Relaxed surfaces of CdTe (P63mc)

Miller indices refer to the conventional cell with roughly a = 4.6 Å, c = 7.5 Å. A slab's termination, or an adsorbate's site, needn't be the most stable one. Unless it was free, the lattice is the bulk crystal's, which may come from another functional.

A (10-14) slab (28 Cd and 28 Te atoms), relaxed in r2SCAN+rVV10 with the first 20 atoms held:
56
Lattice="9.2091 0 0 0 17.6471 0 0 0 26.3217" pbc="T T F"
Te 2.302 14.465 11.449
Te 6.907 14.465 11.449
Cd 0 16.072 11.739
Cd 4.605 16.072 11.739
Cd 2.302 6.047 12.308
Cd 6.907 6.047 12.308
Te 2.302 3.238 12.587
Te 6.907 3.238 12.587
Te 0 10.86 13.155
Te 4.605 10.86 13.155
Cd 2.302 12.468 13.445
Cd 6.907 12.468 13.445
Cd 0 2.443 14.014
Cd 4.605 2.443 14.014
Te 0 17.281 14.293
Te 4.605 17.281 14.293
Te 2.302 7.256 14.861
Te 6.907 7.256 14.861
Cd 0 8.864 15.151
Cd 4.605 8.864 15.151
Te 9.204 13.73 7.288
Te 4.601 14.471 7.614
Te 2.295 4.039 7.842
Te 6.912 4.038 7.852
Cd 9.206 16.106 8.356
Cd 2.483 13.124 8.671
Cd 6.72 13.13 8.68
Cd 4.602 5.148 8.891
Cd 0.001 5.107 8.959
Te 2.315 10.321 8.958
Te 6.89 10.324 8.96
Te 4.609 0.16 9.529
Cd 2.563 1.974 9.675
Cd 6.645 1.986 9.704
Te 0 0.647 9.947
Cd 4.602 9.853 10.39
Cd 9.207 9.917 10.363
Te 4.603 6.936 10.994
Te 0.002 6.962 10.998
Cd 2.299 4.528 15.427
Cd 6.908 4.555 15.443
Cd 2.303 16.531 15.772
Cd 6.907 16.607 15.788
Te 6.906 13.733 16.029
Te 2.305 13.632 16.091
Cd 9.164 12.236 16.519
Cd 4.652 12.248 16.558
Te -0.001 3.656 16.75
Te 4.603 3.66 16.746
Cd 0.006 1.03 17.682
Cd 4.597 1.038 17.685
Cd 2.302 9.711 17.829
Te 4.932 9.823 17.859
Te 8.88 9.827 17.854
Te 2.304 17.366 18.46
Te 6.904 17.402 18.483

A (11-24) slab (16 Cd and 16 Te atoms), relaxed in r2SCAN+rVV10 with the first 10 atoms held:
32
Lattice="7.9753 0 0 0 11.9082 0 0 0 26.0569" pbc="T T F"
Cd 1.329 0.615 11.569
Cd 6.646 6.569 11.569
Te 5.317 4.186 12.294
Te 2.658 10.14 12.294
Cd 2.658 4.788 13.028
Cd 5.317 10.742 13.028
Te 1.329 2.406 13.754
Te 6.646 8.36 13.754
Cd 6.646 3.008 14.488
Cd 1.329 8.962 14.488
Te 7.08 2.781 7.715
Te 1.266 9.724 7.696
Cd 0.713 0.498 8.095
Te 5.217 7.398 9.226
Cd 6.937 9.482 9.184
Cd 1.034 3.966 9.303
Te 2.842 1.835 9.481
Cd 2.803 8.665 9.876
Cd 5.567 2.443 10.073
Te 6.67 11.807 10.844
Te 1.378 6.18 10.863
Te 2.716 6.527 15.22
Te 5.299 0.661 15.348
Cd 2.419 0.934 15.944
Cd 5.27 7.536 16.132
Te 6.679 4.94 16.608
Cd 1.495 4.666 16.85
Te 1.5 10.426 16.85
Cd 6.743 10.607 16.994
Cd 4.878 3.057 17.347
Te 2.437 2.595 18.356
Te 5.096 9.005 18.374
